Relaxed structures: InAl3Te4

In InAl3Te4, one Te atom in 24 (site 1 of 4) was replaced by As or Bi. All runs used one cell of 48 atoms, in which the atoms and the lattice relaxed.

InAl3Te4 (P63mc), relaxed in rVV10:
{"group": "P6_3mc", "cell": {"a": 4.201, "c": 34.741}, "sites": [["Al", "2a", 0, 0, 0.4245], ["Al", "2b", "1/3", "2/3", 0.1778], ["Al", "2b", "1/3", "2/3", 0.2518], ["In", "2a", 0, 0, 0.0018], ["Te", "2a", 0, 0, 0.1418], ["Te", "2a", 0, 0, 0.2882], ["Te", "2b", "1/3", "2/3", 0.3884], ["Te", "2b", "1/3", "2/3", 0.5454]]}

InAl3Te4 (P63mc), relaxed in HSE06+D3(BJ):
{"group": "P6_3mc", "cell": {"a": 4.074, "c": 33.801}, "sites": [["Al", "2a", 0, 0, 0.4243], ["Al", "2b", "1/3", "2/3", 0.6773], ["Al", "2b", "1/3", "2/3", 0.7523], ["In", "2a", 0, 0, 0.0021], ["Te", "2a", 0, 0, 0.1408], ["Te", "2a", 0, 0, 0.2892], ["Te", "2b", "1/3", "2/3", 0.0461], ["Te", "2b", "1/3", "2/3", 0.8877]]}

As substituting for Te (site 1 of 4) in InAl3Te4 (P63mc), 1 in 24, spin-polarized, relaxed in r2SCAN+D3(BJ):
{"group": "P31m", "cell": {"a": 7.152, "c": 34.512}, "sites": [["Al", "1a", 0, 0, 0.079], ["Al", "1a", 0, 0, 0.5729], ["Al", "2b", "1/3", "2/3", 0.0793], ["Al", "2b", "1/3", "2/3", 0.573], ["Al", "3c", 0, 0.3333, 0.7488], ["Al", "3c", 0, 0.3333, 0.8229], ["Al", "3c", 0, 0.671, 0.3186], ["Al", "3c", 0, 0.6923, 0.2439], ["As", "1a", 0, 0, 0.2135], ["In", "1a", 0, 0, 0.0023], ["In", "1a", 0, 0, 0.4961], ["In", "2b", "1/3", "2/3", 0.0025], ["In", "2b", "1/3", "2/3", 0.4963], ["Te", "1a", 0, 0, 0.3559], ["Te", "1a", 0, 0, 0.7128], ["Te", "1a", 0, 0, 0.8585], ["Te", "2b", "1/3", "2/3", 0.2138], ["Te", "2b", "1/3", "2/3", 0.3534], ["Te", "2b", "1/3", "2/3", 0.7128], ["Te", "2b", "1/3", "2/3", 0.8585], ["Te", "3c", 0, 0.3332, 0.6087], ["Te", "3c", 0, 0.3338, 0.4533], ["Te", "3c", 0, 0.6663, 0.9594], ["Te", "3c", 0, 0.6676, 0.1147]]}

As substituting for Te (site 1 of 4) in InAl3Te4 (P63mc), 1 in 24, spin-polarized, relaxed in rVV10:
{"group": "P31m", "cell": {"a": 7.273, "c": 34.344}, "sites": [["Al", "1a", 0, 0, 0.426], ["Al", "1a", 0, 0, 0.9211], ["Al", "2b", "1/3", "2/3", 0.4258], ["Al", "2b", "1/3", "2/3", 0.9207], ["Al", "3c", 0, 0.3332, 0.1766], ["Al", "3c", 0, 0.3332, 0.2515], ["Al", "3c", 0, 0.6703, 0.6805], ["Al", "3c", 0, 0.6929, 0.7561], ["As", "1a", 0, 0, 0.7879], ["In", "1a", 0, 0, 0.5042], ["In", "1a", 0, 0, 0.9993], ["In", "2b", "1/3", "2/3", 0.504], ["In", "2b", "1/3", "2/3", 0.999], ["Te", "1a", 0, 0, 0.1401], ["Te", "1a", 0, 0, 0.2883], ["Te", "1a", 0, 0, 0.6425], ["Te", "2b", "1/3", "2/3", 0.1402], ["Te", "2b", "1/3", "2/3", 0.2883], ["Te", "2b", "1/3", "2/3", 0.6447], ["Te", "2b", "1/3", "2/3", 0.787], ["Te", "3c", 0, 0.3332, 0.3894], ["Te", "3c", 0, 0.3338, 0.5482], ["Te", "3c", 0, 0.6663, 0.0432], ["Te", "3c", 0, 0.6678, 0.8845]]}

Bi substituting for Te (site 1 of 4) in InAl3Te4 (P63mc), 1 in 24, spin-polarized, relaxed in r2SCAN+D3(BJ):
{"group": "P31m", "cell": {"a": 7.188, "c": 34.584}, "sites": [["Al", "1a", 0, 0, 0.4262], ["Al", "1a", 0, 0, 0.9227], ["Al", "2b", "1/3", "2/3", 0.4262], ["Al", "2b", "1/3", "2/3", 0.9224], ["Al", "3c", 0, 0.3333, 0.2514], ["Al", "3c", 0, 0.3333, 0.1775], ["Al", "3c", 0, 0.6674, 0.6796], ["Al", "3c", 0, 0.6685, 0.754], ["Bi", "1a", 0, 0, 0.7907], ["In", "1a", 0, 0, 0.5029], ["In", "1a", 0, 0, 0.9993], ["In", "2b", "1/3", "2/3", 0.5028], ["In", "2b", "1/3", "2/3", 0.9991], ["Te", "1a", 0, 0, 0.1422], ["Te", "1a", 0, 0, 0.287], ["Te", "1a", 0, 0, 0.644], ["Te", "2b", "1/3", "2/3", 0.1422], ["Te", "2b", "1/3", "2/3", 0.287], ["Te", "2b", "1/3", "2/3", 0.6444], ["Te", "2b", "1/3", "2/3", 0.7864], ["Te", "3c", 0, 0.3332, 0.3908], ["Te", "3c", 0, 0.3336, 0.5453], ["Te", "3c", 0, 0.6665, 0.0417], ["Te", "3c", 0, 0.6673, 0.8873]]}

Bi substituting for Te (site 1 of 4) in InAl3Te4 (P63mc), 1 in 24, spin-polarized, relaxed in rVV10:
{"group": "P31m", "cell": {"a": 7.312, "c": 34.395}, "sites": [["Al", "1a", 0, 0, 0.0773], ["Al", "1a", 0, 0, 0.5749], ["Al", "2b", "1/3", "2/3", 0.0775], ["Al", "2b", "1/3", "2/3", 0.5749], ["Al", "3c", 0, 0.3301, 0.2461], ["Al", "3c", 0, 0.3334, 0.3215], ["Al", "3c", 0, 0.6667, 0.823], ["Al", "3c", 0, 0.6667, 0.7482], ["Bi", "1a", 0, 0, 0.2076], ["In", "1a", 0, 0, 0.4967], ["In", "1a", 0, 0, 0.9992], ["In", "2b", "1/3", "2/3", 0.4968], ["In", "2b", "1/3", "2/3", 0.9993], ["Te", "1a", 0, 0, 0.3577], ["Te", "1a", 0, 0, 0.7118], ["Te", "1a", 0, 0, 0.8591], ["Te", "2b", "1/3", "2/3", 0.2132], ["Te", "2b", "1/3", "2/3", 0.3578], ["Te", "2b", "1/3", "2/3", 0.7118], ["Te", "2b", "1/3", "2/3", 0.8591], ["Te", "3c", 0, 0.3328, 0.1135], ["Te", "3c", 0, 0.3335, 0.9555], ["Te", "3c", 0, 0.6664, 0.4532], ["Te", "3c", 0, 0.6668, 0.6111]]}
